Relaxed surfaces of LaRhO3 (Pnma)

Miller indices refer to the conventional cell with roughly a = 5.7 Å, b = 7.9 Å, c = 5.5 Å. A slab's termination, or an adsorbate's site, needn't be the most stable one. Unless it was free, the lattice is the bulk crystal's, which may come from another functional.

A (100) slab (8 La, 24 O and 8 Rh atoms), relaxed in r2SCAN+rVV10:
40
Lattice="5.5046 0 0 0 7.883 0 0 0 26.5188" pbc="T T F"
O 0.919 4.093 7.98
O 0.919 7.732 7.98
La 0.006 1.971 8.6
O 3.147 5.912 8.801
Rh 2.584 4.028 9.032
Rh 2.584 7.797 9.032
O 2.235 1.971 9.121
La 0.028 5.912 9.159
O 4.432 0.371 10.1
O 4.432 3.571 10.1
O 1.777 4.278 10.804
O 1.777 7.546 10.804
La 2.936 1.971 11.466
O 5.042 5.912 11.593
Rh 0.044 3.943 11.788
Rh 0.044 7.882 11.788
O 0.574 1.971 11.909
La 2.771 5.912 12.234
O 3.891 0.372 12.989
O 3.891 3.569 12.989
O 1.138 4.314 13.53
O 1.138 7.511 13.53
La 0.018 1.971 14.285
O 3.326 5.912 14.61
Rh 2.796 0.001 14.731
Rh 2.796 3.94 14.731
O 2.29 1.971 14.926
La 0.184 5.912 15.053
O 4.529 0.337 15.715
O 4.529 3.605 15.715
O 1.68 4.312 16.418
O 1.68 7.512 16.418
La 2.781 1.971 17.36
O 4.987 5.912 17.398
Rh 5.336 0.086 17.487
Rh 5.336 3.855 17.487
O 0.395 1.971 17.718
La 2.758 5.912 17.919
O 3.671 0.151 18.539
O 3.671 3.79 18.539

A (121) slab (16 La, 48 O and 16 Rh atoms), relaxed in r2SCAN+rVV10:
80
Lattice="7.9409 0 0 -0.3094 11.185 0 0 0 26.41" pbc="T T F"
O 3.912 1.832 8.003
O -0.071 3.701 7.997
O 4.052 7.376 8.066
O -0.17 9.236 8.088
O 2.024 5.471 8.479
La 1.977 2.843 8.808
La 5.868 2.924 8.872
O 6.177 0.53 9.03
La 2.101 8.346 9.036
Rh 4.184 0.164 9.077
Rh 0.143 5.376 9.08
Rh 3.894 5.684 9.088
La 6.056 8.105 9.129
Rh -0.14 10.941 9.086
O 1.887 10.678 9.175
O 5.985 5.524 9.505
O 0.305 7.197 10.081
O 4.351 9.538 10.089
O 0.561 1.556 10.188
O 3.632 3.873 10.152
O 3.519 6.718 10.715
O 3.837 1.01 10.808
O 0.39 4.474 10.807
O 7.506 10 10.792
O 6.086 2.765 11.222
La 6.004 0.155 11.603
La 1.874 0.074 11.706
Rh 0.127 2.731 11.8
Rh 4.108 2.748 11.786
O 5.991 7.782 11.771
Rh 0.043 8.302 11.773
Rh 4.02 8.358 11.753
O 2.027 8.889 11.752
La 6.265 5.433 11.919
La 2.218 5.33 12.07
O 2.111 2.723 12.348
O 4.355 4.445 12.906
O 7.75 1.055 12.967
O 0.46 6.669 12.958
O 4.475 9.912 13.01
O 4.626 1.612 13.443
O 7.591 3.94 13.4
O 3.665 7.184 13.452
O -0.23 9.408 13.504
O 2.014 11.13 14.062
La 1.907 8.523 14.34
La 5.801 8.42 14.491
Rh 4.082 5.551 14.637
O 6.075 6.07 14.639
Rh 0.018 11.105 14.624
Rh 3.998 11.122 14.61
La 2.56 2.594 14.704
O 2.098 4.964 14.658
Rh 0.105 5.494 14.657
La 6.371 2.513 14.807
O 5.98 11.088 15.188
O 0.598 1.658 15.602
O 4.561 3.853 15.618
O 3.735 9.379 15.603
O 0.606 7.135 15.695
O 3.873 1.112 16.222
O 7.715 4.315 16.321
O 3.82 6.656 16.329
O 0.493 9.98 16.258
O 6.082 8.329 16.905
O 2.238 3.174 17.235
Rh 0.251 2.504 17.333
Rh 4.265 2.912 17.324
La 6.01 5.748 17.281
Rh 0.231 8.169 17.322
Rh 3.982 8.477 17.33
O 6.199 2.138 17.38
La 2.024 5.507 17.374
La 6.198 10.928 17.538
La 2.148 11.01 17.602
O 2.101 8.382 17.931
O 4.295 4.617 18.322
O 0.074 6.476 18.344
O 0.523 0.836 18.407
O 4.196 10.152 18.413

A (001) slab (8 La, 24 O and 8 Rh atoms), relaxed in r2SCAN+rVV10:
40
Lattice="5.7234 0 0 0 7.883 0 0 0 26.0472" pbc="T T F"
O 4.751 0.15 7.981
O 4.751 3.791 7.981
O 2.996 5.912 8.478
La 0.173 1.971 8.788
La 5.437 5.912 8.822
Rh 3.046 3.973 9.006
Rh 3.046 7.851 9.006
O 2.65 1.971 9.229
O 1.171 4.304 9.982
O 1.171 7.521 9.982
O 3.96 4.298 10.714
O 3.96 7.527 10.714
O 5.528 1.971 11.084
Rh 5.704 0.008 11.637
Rh 5.704 3.934 11.637
La 2.422 5.912 11.562
La 3.093 1.971 11.673
O 0.075 5.912 12.182
O 1.662 0.421 12.751
O 1.662 3.521 12.751
O 4.523 0.421 13.296
O 4.523 3.521 13.296
O 2.937 5.912 13.865
Rh 2.842 0.008 14.41
La 0.232 1.971 14.375
Rh 2.842 3.934 14.41
La 5.284 5.912 14.486
O 2.667 1.971 14.963
O 1.098 4.298 15.333
O 1.098 7.527 15.333
O 4.033 4.304 16.065
O 4.033 7.521 16.065
O 5.512 1.971 16.818
Rh 0.184 3.973 17.041
Rh 0.184 7.851 17.041
La 2.576 5.912 17.225
La 3.034 1.971 17.259
O 0.134 5.912 17.569
O 1.889 0.15 18.066
O 1.889 3.791 18.066

A (301) slab (24 La, 72 O and 24 Rh atoms), relaxed in r2SCAN+rVV10 with the first 53 atoms held:
120
Lattice="7.883 0 0 0 17.4775 0 0 0 27.1078" pbc="T T F"
O 5.912 11.522 11.425
Rh 0 3.327 11.479
Rh 3.941 3.327 11.479
Rh 0 12.066 11.479
Rh 3.941 12.066 11.479
O 1.971 12.609 11.532
O 0.387 16.058 11.648
O 3.554 16.058 11.648
O 5.912 3.787 11.773
O 4.329 1.367 12.013
O 7.496 1.367 12.013
La 5.912 14.701 12.022
La 5.912 6.122 12.077
La 1.971 5.733 12.683
O 0.387 10.488 12.747
O 3.554 10.488 12.747
La 1.971 14.631 12.738
O 1.971 8.068 12.987
O 4.329 13.275 13.111
O 7.496 13.275 13.111
O 5.912 16.723 13.228
O 1.971 0.332 13.335
Rh 0 8.528 13.281
Rh 3.941 8.528 13.281
Rh 0 17.267 13.281
Rh 3.941 17.267 13.281
O 0.387 3.781 13.451
O 3.554 3.781 13.451
O 5.912 8.988 13.576
La 5.912 2.424 13.825
O 4.329 6.568 13.816
O 7.496 6.568 13.816
La 5.912 11.323 13.88
La 1.971 2.355 14.54
La 1.971 10.934 14.485
O 0.387 15.689 14.549
O 3.554 15.689 14.549
O 1.971 13.269 14.79
O 4.329 0.998 14.914
O 7.496 0.998 14.914
O 5.912 4.447 15.03
Rh 0 4.99 15.084
Rh 3.941 4.99 15.084
O 1.971 5.534 15.137
Rh 0 13.729 15.084
Rh 3.941 13.729 15.084
O 0.387 8.982 15.254
O 3.554 8.982 15.254
O 5.912 14.189 15.378
La 5.912 7.625 15.627
O 4.329 11.769 15.618
O 7.496 11.769 15.618
La 5.912 16.524 15.683
O 5.912 1.712 7.66
O 1.971 2.075 7.997
Rh 0.004 1.657 8.121
Rh 3.938 1.657 8.121
O 0.15 5.473 8.093
O 3.792 5.473 8.093
La 5.912 4.405 8.273
La 1.971 4.297 8.979
La 1.971 12.711 9.244
O 0.233 0.074 9.346
O 3.708 0.074 9.346
O 1.971 15.072 9.374
O 4.336 2.993 9.527
O 7.488 2.993 9.527
O 5.912 6.273 9.631
Rh 0.067 6.683 9.663
Rh 3.875 6.683 9.663
O 1.971 7.281 9.68
Rh 0.038 15.55 9.76
Rh 3.903 15.55 9.76
O 0.346 10.842 9.851
O 3.595 10.842 9.851
O 5.912 16.004 10.025
O 4.155 13.586 10.133
O 7.669 13.586 10.133
La 5.912 0.86 10.242
La 5.912 9.613 10.304
La 1.971 0.571 10.821
La 1.971 9.382 10.92
O 1.971 2.937 11.095
O 0.331 5.301 11.052
O 3.611 5.301 11.052
O 4.319 8.102 11.251
O 7.506 8.102 11.251
O 0.381 3.379 16.294
O 3.561 3.379 16.294
La 1.971 7.674 16.46
La 1.971 16.028 16.466
O 1.971 1.006 16.609
O 4.296 6.255 16.611
O 7.528 6.255 16.611
Rh 4.016 1.306 16.812
Rh 7.808 1.306 16.812
O 5.912 9.696 16.769
Rh 3.972 10.194 16.897
Rh 7.852 10.194 16.897
O 1.971 10.647 16.888
O 0.402 14.042 17.083
O 3.539 14.042 17.083
O 5.912 1.762 17.18
O 4.128 16.923 17.266
O 7.697 16.923 17.266
La 5.912 12.784 17.391
La 5.912 4.148 17.58
La 1.971 12.583 17.999
La 1.971 3.893 18.071
O 0.135 8.601 18.211
O 3.806 8.601 18.211
O 1.971 6.174 18.28
Rh 4.015 6.519 18.526
Rh 7.809 6.519 18.526
O 4.343 11.376 18.534
O 7.482 11.376 18.534
O 5.912 6.952 18.944
O 4.08 4.572 18.964
O 7.745 4.572 18.964
La 5.912 9.409 19.091

A (301) slab (24 La, 72 O and 24 Rh atoms), relaxed in r2SCAN+rVV10 with the first 53 atoms held:
120
Lattice="7.883 0 0 0 17.4775 0 0 0 27.1078" pbc="T T F"
O 5.912 11.522 11.425
Rh 0 3.327 11.479
Rh 3.941 3.327 11.479
Rh 0 12.066 11.479
Rh 3.941 12.066 11.479
O 1.971 12.609 11.532
O 0.387 16.058 11.648
O 3.554 16.058 11.648
O 5.912 3.787 11.773
O 4.329 1.367 12.013
O 7.496 1.367 12.013
La 5.912 14.701 12.022
La 5.912 6.122 12.077
La 1.971 5.733 12.683
O 0.387 10.488 12.747
O 3.554 10.488 12.747
La 1.971 14.631 12.738
O 1.971 8.068 12.987
O 4.329 13.275 13.111
O 7.496 13.275 13.111
O 5.912 16.723 13.228
O 1.971 0.332 13.335
Rh 0 8.528 13.281
Rh 3.941 8.528 13.281
Rh 0 17.267 13.281
Rh 3.941 17.267 13.281
O 0.387 3.781 13.451
O 3.554 3.781 13.451
O 5.912 8.988 13.576
La 5.912 2.424 13.825
O 4.329 6.568 13.816
O 7.496 6.568 13.816
La 5.912 11.323 13.88
La 1.971 2.355 14.54
La 1.971 10.934 14.485
O 0.387 15.689 14.549
O 3.554 15.689 14.549
O 1.971 13.269 14.79
O 4.329 0.998 14.914
O 7.496 0.998 14.914
O 5.912 4.447 15.03
Rh 0 4.99 15.084
Rh 3.941 4.99 15.084
O 1.971 5.534 15.137
Rh 0 13.729 15.084
Rh 3.941 13.729 15.084
O 0.387 8.982 15.254
O 3.554 8.982 15.254
O 5.912 14.189 15.378
La 5.912 7.625 15.627
O 4.329 11.769 15.618
O 7.496 11.769 15.618
La 5.912 16.524 15.683
O 1.971 1.993 7.74
O 5.912 1.774 7.823
Rh 0.106 1.705 8.107
Rh 3.835 1.705 8.107
O 0.153 5.466 8.09
O 3.788 5.466 8.09
La 5.912 4.349 8.247
La 1.971 4.336 8.991
La 1.971 12.725 9.245
O 0.22 0.083 9.33
O 3.722 0.083 9.33
O 1.971 15.105 9.338
O 4.311 3.011 9.535
O 7.514 3.011 9.535
O 5.912 6.225 9.639
Rh 0.054 6.678 9.657
Rh 3.887 6.678 9.657
O 1.971 7.273 9.669
Rh 0.045 15.564 9.744
Rh 3.896 15.564 9.744
O 0.347 10.841 9.852
O 3.594 10.841 9.852
O 5.912 15.998 10.03
O 4.143 13.59 10.13
O 7.681 13.59 10.13
La 5.912 0.877 10.208
La 5.912 9.618 10.301
La 1.971 0.544 10.837
La 1.971 9.376 10.91
O 0.341 5.299 11.047
O 3.6 5.299 11.047
O 1.971 2.926 11.069
O 4.323 8.099 11.248
O 7.501 8.099 11.248
O 0.381 3.381 16.297
O 3.561 3.381 16.297
La 1.971 7.672 16.457
La 1.971 16.029 16.464
O 1.971 0.999 16.594
O 4.299 6.255 16.613
O 7.526 6.255 16.613
Rh 4.016 1.309 16.814
Rh 7.809 1.309 16.814
O 5.912 9.695 16.771
Rh 3.972 10.194 16.897
Rh 7.852 10.194 16.897
O 1.971 10.649 16.887
O 0.401 14.043 17.084
O 3.54 14.043 17.084
O 5.912 1.761 17.188
O 4.127 16.927 17.267
O 7.697 16.927 17.267
La 5.912 12.785 17.39
La 5.912 4.15 17.578
La 1.971 12.584 17.998
La 1.971 3.896 18.073
O 0.137 8.603 18.212
O 3.804 8.603 18.212
O 1.971 6.175 18.276
Rh 4.016 6.524 18.528
Rh 7.809 6.524 18.528
O 4.343 11.376 18.534
O 7.482 11.376 18.534
O 5.912 6.957 18.948
O 4.08 4.576 18.964
O 7.745 4.576 18.964
La 5.912 9.411 19.093

A (210) slab (16 La, 48 O and 16 Rh atoms), relaxed in r2SCAN+rVV10:
80
Lattice="5.5046 0 0 0 16.7727 0 0 0 26.3998" pbc="T T F"
O 3.01 15.614 8.014
O 0.952 13.721 8.111
O 1.869 5.723 8.238
Rh 3.037 0.68 8.413
O 4.41 1.866 8.737
O 5.152 7.509 8.681
La 2.815 7.902 8.758
La 0.048 15.639 8.821
O 3.847 10.093 8.928
Rh 2.654 14.014 9.137
Rh 0.176 5.78 9.271
La 5.429 11.78 9.3
O 1.421 0.919 9.422
La 2.821 3.94 9.424
O 1.209 9.735 9.552
O 0.625 3.822 10.024
O 2.165 12.26 10.022
O 4.452 14.023 10.274
Rh 5.447 1.945 10.43
O 3.894 5.689 10.43
Rh 2.759 10.412 10.564
O 1.677 14.968 10.672
O 1.015 6.514 10.878
O 4.893 16.762 10.913
O 3.199 8.433 11.049
O 3.746 2.713 11.33
La 0.051 8.66 11.327
La 2.611 0.238 11.528
O 4.526 11.162 11.457
Rh 5.476 14.993 11.834
Rh 2.756 6.605 11.898
O 1.032 2.115 12.204
La 2.859 13.03 12.182
La 5.418 4.651 12.254
O 1.673 10.663 12.318
O 0.548 13.252 12.717
O 2.243 4.832 12.765
O 4.395 6.637 13.116
O 3.785 15.069 13.064
Rh 2.753 2.894 13.164
Rh 0.001 11.351 13.236
O 1.643 7.609 13.284
O 1.032 15.949 13.336
O 4.995 9.414 13.635
O 3.3 0.994 13.683
O 4.425 3.583 14.081
La 2.666 9.595 14.146
La 0.107 1.215 14.218
O 3.784 12.13 14.196
Rh 0.004 7.641 14.502
Rh 2.724 16.025 14.566
O 1.774 3.084 14.943
La 5.364 14.008 14.872
La 2.803 5.586 15.073
O 0.994 11.532 15.069
O 0.446 5.812 15.351
O 3.768 7.732 15.521
O 2.14 14.256 15.486
O 4.429 16.05 15.728
Rh 0.007 3.833 15.835
O 1.142 8.556 15.97
Rh 2.695 12.3 15.97
O 1.699 0.222 16.125
O 4.918 1.986 16.377
O 3.377 10.423 16.376
O 3.961 4.51 16.848
La 0.069 10.305 16.976
O 4.174 13.326 16.978
La 2.677 2.465 17.1
Rh 2.928 8.466 17.128
Rh 5.406 0.231 17.263
O 1.094 4.153 17.472
La 0.062 6.343 17.641
La 2.8 15.379 17.579
O 2.4 6.737 17.718
O 1.657 12.38 17.662
Rh 0.285 13.566 17.987
O 4.621 8.523 18.161
O 3.704 0.524 18.289
O 0.257 15.404 18.385

A (011) slab (24 La, 72 O and 24 Rh atoms), relaxed in r2SCAN+rVV10 with the first 44 atoms held:
120
Lattice="9.6147 0 0 0 11.4469 0 0 0 29.1795" pbc="T T F"
Rh 6.463 0 12.333
Rh 1.656 2.862 12.333
Rh 6.463 5.723 12.333
Rh 1.656 8.585 12.333
O 8.383 0.127 13.026
O 3.576 2.734 13.026
O 8.383 5.851 13.026
O 3.576 8.458 13.026
O 6.165 4.009 13.436
O 1.358 4.577 13.436
O 6.165 9.732 13.436
O 1.358 10.3 13.436
La 3.223 0.35 13.531
La 8.031 2.512 13.531
La 3.223 6.073 13.531
La 8.031 8.236 13.531
O 5.821 1.147 13.93
O 1.013 1.715 13.93
O 5.821 6.87 13.93
O 1.013 7.438 13.93
Rh 0.08 0 14.59
Rh 4.887 2.862 14.59
Rh 0.08 5.723 14.59
Rh 4.887 8.585 14.59
O 8.762 4.009 15.249
O 3.954 4.577 15.249
O 8.762 9.732 15.249
O 3.954 10.3 15.249
La 1.744 3.211 15.649
La 6.552 5.374 15.649
La 1.744 8.935 15.649
La 6.552 11.097 15.649
O 8.417 1.147 15.743
O 3.61 1.715 15.743
O 8.417 6.87 15.743
O 3.61 7.438 15.743
O 6.199 2.989 16.153
O 1.392 5.596 16.153
O 6.199 8.713 16.153
O 1.392 11.319 16.153
Rh 3.312 0 16.846
Rh 8.119 2.862 16.846
Rh 3.312 5.723 16.846
Rh 8.119 8.585 16.846
O 2.018 0.291 8.446
O 6.825 8.294 8.446
Rh 5.077 8.698 8.359
Rh 0.27 11.334 8.359
O 6.774 2.86 8.622
O 1.967 5.725 8.622
O 9.163 9.581 8.555
O 4.355 10.451 8.555
La 2.155 3.413 8.679
La 6.962 5.172 8.679
La 6.175 0.611 9.105
O 9.438 3.853 9.057
O 4.63 4.732 9.057
La 1.368 7.975 9.105
O 8.644 0.927 9.396
O 4.076 1.784 9.386
O 8.883 6.801 9.386
O 3.836 7.658 9.396
Rh 3.2 0.073 9.988
Rh 8.008 8.512 9.988
Rh 8.155 2.734 10.09
Rh 3.348 5.851 10.09
O 2.192 9.737 10.644
O 6.999 10.295 10.644
O 2.424 4.064 10.802
O 7.231 4.521 10.802
La 4.911 3.286 11.116
La 0.104 5.299 11.116
O 6.71 1.698 11.23
O 1.903 6.888 11.23
O 2.002 1.102 11.303
O 6.81 7.483 11.303
La 4.922 8.908 11.251
La 0.115 11.124 11.251
O 9.35 8.732 11.576
O 4.543 11.3 11.576
O 9.378 2.877 11.696
O 4.571 5.708 11.696
O 5.201 0.175 17.502
O 0.438 2.833 17.55
O 5.245 5.752 17.55
O 0.394 8.411 17.502
La 4.807 2.57 17.883
O 2.98 3.995 17.858
O 7.788 4.59 17.858
La -0.001 6.015 17.883
O 3.005 9.72 17.983
O 7.812 10.312 17.983
La 0.142 0.425 18.179
La 4.949 8.16 18.179
O 7.523 1.71 18.418
O 2.716 6.875 18.418
O 2.65 1.172 18.532
O 7.457 7.413 18.532
Rh 6.454 0.031 19.085
Rh 1.647 8.555 19.085
Rh 1.69 3.056 19.178
Rh 6.498 5.529 19.178
O 5.886 3.721 19.764
O 1.078 4.864 19.764
O 5.601 9.83 19.804
O 0.793 10.202 19.804
La 8.231 9.188 20.092
La 3.424 10.844 20.092
O 0.37 1.986 20.176
O 5.178 6.6 20.176
O 5.369 1.094 20.531
O 0.561 7.492 20.531
O 3.085 8.602 20.505
O 7.893 11.43 20.505
La 7.872 2.307 20.579
La 3.065 6.278 20.579
Rh 4.53 2.819 20.811
O 2.783 3.147 20.763
O 7.59 5.438 20.763
Rh 9.337 5.766 20.811

A (111) slab (12 La, 36 O and 12 Rh atoms), relaxed in r2SCAN+rVV10 with the first 23 atoms held:
60
Lattice="7.9409 0 0 3.8158 8.8251 0 0 0 26.7387" pbc="T T F"
O 2.136 1.205 11.403
O 8.432 6.505 11.364
O 8.555 3.63 11.831
La 6.343 7.828 12.256
O 6.114 5.098 12.436
La 10.197 7.774 12.364
O 3.849 3.286 12.514
O 4.616 0.508 12.788
Rh 4.125 5.258 12.98
Rh 8.096 5.258 12.98
O 7.76 1.182 13.172
O 4.401 7.23 13.445
O 10.077 5.418 13.523
La 5.994 2.742 13.595
La 1.907 2.687 13.704
O 7.636 6.886 14.128
O 2.299 0.486 14.556
O 7.76 4.011 14.595
Rh 4.125 8.779 14.752
Rh 8.096 8.779 14.752
O 4.616 4.721 14.908
O 10.077 8.247 14.947
O 4.74 1.846 15.375
O 4.139 8.471 7.954
La 6.482 0.806 8.79
O 9.903 6.848 8.834
La 2.155 0.683 8.981
O 7.629 5.08 9.027
O 8.421 2.278 9.258
Rh 3.871 7.069 9.419
O 3.722 2.917 9.48
Rh 8.001 6.963 9.475
O 4.44 0.213 9.783
La 9.709 4.419 9.933
O 5.931 7.216 9.951
La 5.662 4.565 10.172
O 11.467 8.709 10.632
O 6.126 2.303 10.897
O 3.584 5.702 10.995
Rh 4.137 1.776 11.148
Rh 8.109 1.746 11.22
La 10.471 5.979 15.897
O 7.973 1.539 15.993
O 2.29 3.306 16.041
La 6.28 5.918 15.966
O 4.664 7.621 16.271
Rh 8.148 3.501 16.48
Rh 4.329 3.433 16.57
O 7.791 8.336 16.713
O 8.469 5.416 16.973
O 6.288 3.571 17.088
La 2.179 1.022 17.245
La 6.11 0.873 17.398
O 4.185 5.298 17.431
O 10.129 7.384 17.911
O 4.117 2.112 18.023
Rh 7.992 6.982 18.132
Rh 4.254 7.279 18.164
O 0.338 0.37 18.576
O 6.179 7.174 18.649

A (111) slab (12 La, 36 O and 12 Rh atoms), relaxed in r2SCAN+rVV10 with the first 23 atoms held:
60
Lattice="7.9409 0 0 3.8158 8.8251 0 0 0 26.7387" pbc="T T F"
O 2.136 1.205 11.403
O 8.432 6.505 11.364
O 8.555 3.63 11.831
La 6.343 7.828 12.256
O 6.114 5.098 12.436
La 10.197 7.774 12.364
O 3.849 3.286 12.514
O 4.616 0.508 12.788
Rh 4.125 5.258 12.98
Rh 8.096 5.258 12.98
O 7.76 1.182 13.172
O 4.401 7.23 13.445
O 10.077 5.418 13.523
La 5.994 2.742 13.595
La 1.907 2.687 13.704
O 7.636 6.886 14.128
O 2.299 0.486 14.556
O 7.76 4.011 14.595
Rh 4.125 8.779 14.752
Rh 8.096 8.779 14.752
O 4.616 4.721 14.908
O 10.077 8.247 14.947
O 4.74 1.846 15.375
O 4.142 8.467 7.953
La 6.483 0.799 8.789
O 9.903 6.849 8.834
La 2.153 0.681 8.982
O 7.63 5.081 9.025
O 8.418 2.276 9.258
Rh 3.874 7.063 9.417
O 3.721 2.918 9.481
Rh 8 6.965 9.475
O 4.438 0.214 9.783
La 9.708 4.421 9.932
O 5.932 7.215 9.954
La 5.664 4.564 10.17
O 11.465 8.711 10.632
O 6.125 2.304 10.898
O 3.585 5.699 10.998
Rh 4.136 1.776 11.148
Rh 8.108 1.747 11.22
La 10.462 5.978 15.887
O 7.977 1.532 16.001
O 2.287 3.301 16.039
La 6.294 5.91 15.95
O 4.666 7.602 16.259
Rh 8.149 3.496 16.485
Rh 4.328 3.437 16.576
O 7.791 8.334 16.714
O 8.47 5.41 16.97
O 6.288 3.575 17.097
La 2.18 1.017 17.241
La 6.114 0.866 17.394
O 4.125 5.25 17.477
O 10.125 7.382 17.896
O 4.119 2.117 18.021
Rh 7.991 6.972 18.129
Rh 4.256 7.247 18.147
O 0.349 0.335 18.565
O 6.179 7.142 18.645

A (111) slab (24 La, 72 O and 24 Rh atoms), relaxed in r2SCAN+rVV10:
120
Lattice="7.9409 0 0 -0.3094 17.6502 0 0 0 26.2717" pbc="T T F"
O 5.963 2.484 7.281
O 1.981 11.553 8.027
O 4.519 8.39 8.105
Rh 7.307 3.551 8.217
Rh 4.784 3.774 8.21
O 0.002 17.126 8.215
O 4.262 5.516 8.346
La 2.599 9.697 8.768
O -0.136 14.183 8.771
La 6.356 0.674 8.889
La 2.099 0.552 9.075
La 6.27 9.529 9.054
O 3.829 13.96 9.08
O 0.361 5.001 9.231
O 2.26 6.884 9.229
O 5.766 15.867 9.188
O 0.453 2.309 9.378
O 3.712 2.646 9.445
Rh 4.264 7.034 9.546
O 4.586 11.059 9.51
La 1.724 13.04 9.641
O 7.548 11.532 9.721
Rh -0.244 15.812 9.727
Rh 0.399 6.971 9.753
Rh 3.913 15.723 9.764
O 4.314 0.137 9.987
La 5.873 13.203 9.957
O 6.254 7.214 10.059
O 0.58 8.954 10.078
O 1.815 15.979 10.064
La 2.282 4.419 10.332
La 6.324 4.709 10.667
O 7.293 17.537 10.843
O 4.024 8.578 10.888
O 6.096 2.325 11.109
O 4.108 5.686 11.136
O 2.168 11 11.063
Rh 4.143 1.729 11.234
Rh 0.113 1.774 11.331
Rh 0.153 10.53 11.334
Rh 4.177 10.56 11.407
O 7.218 14.756 11.387
O 2.119 1.196 11.469
O 6.138 10.072 11.621
O 0.185 6.657 11.69
O 4.16 15.487 11.686
O 0.612 3.715 11.876
O 4.591 12.503 11.97
La 2.324 7.961 12.378
O 1.981 13.911 12.445
La 2.06 16.534 12.411
O 3.823 3.328 12.524
La 6.231 7.965 12.489
O 7.72 12.144 12.546
La 6.005 16.558 12.698
O 4.568 0.61 12.906
O 0.558 9.322 13.013
O 6.112 4.835 13.068
Rh 0.155 5.258 13.136
Rh 4.125 5.258 13.136
Rh 0 14.083 13.136
Rh 3.97 14.083 13.136
O 2.139 5.681 13.204
O 7.692 1.193 13.258
O 3.683 9.906 13.365
La 1.936 11.608 13.574
O 4.427 7.187 13.748
O 0.221 16.022 13.726
La 2.019 2.55 13.783
O 5.96 14.255 13.827
La 5.926 2.555 13.893
La 5.881 11.632 13.861
O 3.35 15.663 14.302
O 7.638 6.801 14.396
O 0.124 3.858 14.582
O 3.781 12.679 14.586
O 2.112 0.444 14.65
O 6.131 9.32 14.803
Rh 0.196 8.742 14.94
O 0.723 13.41 14.884
Rh -0.153 17.636 14.937
Rh 3.764 17.606 14.865
Rh 4.108 8.787 15.038
O 4.142 4.83 15.136
O 2.155 8.19 15.162
O 5.772 17.166 15.208
O 4.226 1.938 15.384
O 0.648 10.629 15.429
La 1.927 5.807 15.605
La 5.969 6.097 15.94
O 7.67 1.562 16.193
O 1.996 3.302 16.213
O 6.125 12.186 16.208
O 3.937 10.378 16.285
La 2.068 14.963 16.315
Rh 7.851 3.545 16.519
Rh 0.244 12.354 16.545
Rh 4.028 12.443 16.508
La 6.217 15.126 16.631
O 0.393 16.634 16.551
Rh 3.986 3.482 16.726
O 4.538 7.87 16.827
O 3.355 17.106 16.761
O -0.144 8.207 16.894
O 5.991 3.632 17.042
O -0.051 5.514 17.041
O 2.175 12.299 17.084
La 1.98 0.987 17.218
La 6.151 9.964 17.197
O 4.112 14.206 17.192
La 1.895 9.842 17.383
La 5.651 0.818 17.504
O 0.136 13.983 17.501
O 3.988 5 17.926
Rh 3.466 6.742 18.062
Rh 0.943 6.965 18.055
O -0.002 11.039 18.056
O 3.731 2.126 18.167
O 5.96 16.613 18.245
O 2.288 8.032 18.991

A (111) slab (24 La, 72 O and 24 Rh atoms), relaxed in r2SCAN+rVV10:
120
Lattice="7.9409 0 0 -0.3094 17.6502 0 0 0 26.2717" pbc="T T F"
O 5.971 2.631 7.197
O 1.957 11.531 8.026
Rh 7.356 3.523 8.142
Rh 4.683 3.674 8.142
O 4.512 8.359 8.116
O -0.022 17.14 8.205
O 4.181 5.436 8.351
La 2.581 9.673 8.77
O -0.152 14.183 8.77
La 6.366 0.697 8.917
La 2.095 0.546 9.057
La 6.23 9.52 9.078
O 3.814 13.962 9.089
O 0.23 5.041 9.213
O 2.215 6.876 9.188
O 5.753 15.884 9.183
O 0.496 2.313 9.361
O 3.653 2.657 9.456
O 4.556 11.057 9.515
Rh 4.226 7.009 9.563
La 1.708 13.025 9.629
Rh 0.352 6.995 9.743
O 7.522 11.528 9.739
Rh -0.257 15.816 9.719
Rh 3.904 15.73 9.761
O 4.311 0.152 9.975
La 5.857 13.203 9.968
O 6.218 7.183 10.123
O 0.546 8.962 10.065
O 1.804 15.988 10.057
La 2.191 4.441 10.226
La 6.212 4.68 10.582
O 7.283 17.54 10.84
O 3.97 8.569 10.872
O 6.085 2.309 11.058
O 3.966 5.68 11.147
O 2.154 10.999 11.064
Rh 4.119 1.735 11.235
Rh 0.111 1.779 11.324
Rh 0.139 10.519 11.343
Rh 4.162 10.547 11.413
O 7.208 14.755 11.382
O 2.107 1.191 11.471
O 6.123 10.04 11.631
O 0.304 6.657 11.689
O 4.158 15.482 11.68
O 0.604 3.724 11.858
O 4.582 12.489 11.981
La 2.351 7.919 12.422
O 1.981 13.916 12.448
La 2.062 16.544 12.405
O 3.829 3.321 12.545
La 6.28 7.926 12.515
O 7.717 12.136 12.555
La 6.004 16.557 12.703
O 4.566 0.604 12.89
O 6.112 4.899 12.907
O 0.58 9.31 13.019
Rh 0.155 5.258 13.136
Rh 4.125 5.258 13.136
Rh 0 14.083 13.136
Rh 3.97 14.083 13.136
O 7.67 1.205 13.253
O 2.138 5.616 13.365
O 3.684 9.912 13.382
La 1.937 11.609 13.569
O 4.422 7.195 13.727
O 0.224 16.03 13.717
La 1.97 2.59 13.757
La 5.899 2.597 13.85
O 5.96 14.25 13.824
La 5.879 11.622 13.866
O 3.359 15.676 14.291
O 7.646 6.791 14.414
O 2.127 0.476 14.641
O 0.005 3.859 14.583
O 3.783 12.684 14.592
O 6.143 9.324 14.801
Rh 0.198 8.737 14.948
O 0.733 13.411 14.89
Rh -0.139 17.647 14.928
Rh 3.779 17.619 14.859
Rh 4.131 8.781 15.036
O 4.285 4.836 15.125
O 2.166 8.207 15.213
O 5.787 17.167 15.208
O 4.281 1.946 15.4
O 0.657 10.626 15.432
La 2.039 5.835 15.69
La 6.06 6.075 16.046
O 2.032 3.333 16.149
O 7.705 1.554 16.206
O 6.137 12.178 16.215
O 3.94 10.364 16.297
La 2.083 14.962 16.304
Rh -0.043 3.521 16.529
Rh 4.037 12.436 16.511
O 0.419 16.638 16.533
Rh 0.257 12.35 16.552
La 6.233 15.141 16.643
Rh 4.024 3.506 16.709
O 4.597 7.859 16.815
O 3.385 17.109 16.756
O 7.754 8.203 16.911
O 6.035 3.64 17.083
O 0.079 5.475 17.059
O 2.188 12.282 17.089
La 2.02 0.996 17.194
La 6.156 9.97 17.214
O 4.127 14.204 17.183
La 1.884 9.819 17.354
La 5.669 0.842 17.502
O 0.152 13.983 17.502
O 4.07 5.079 17.921
Rh 3.567 6.842 18.13
Rh 0.894 6.993 18.13
O 0.022 11.026 18.067
O 3.739 2.157 18.156
O 5.984 16.635 18.246
O 2.28 7.885 19.075
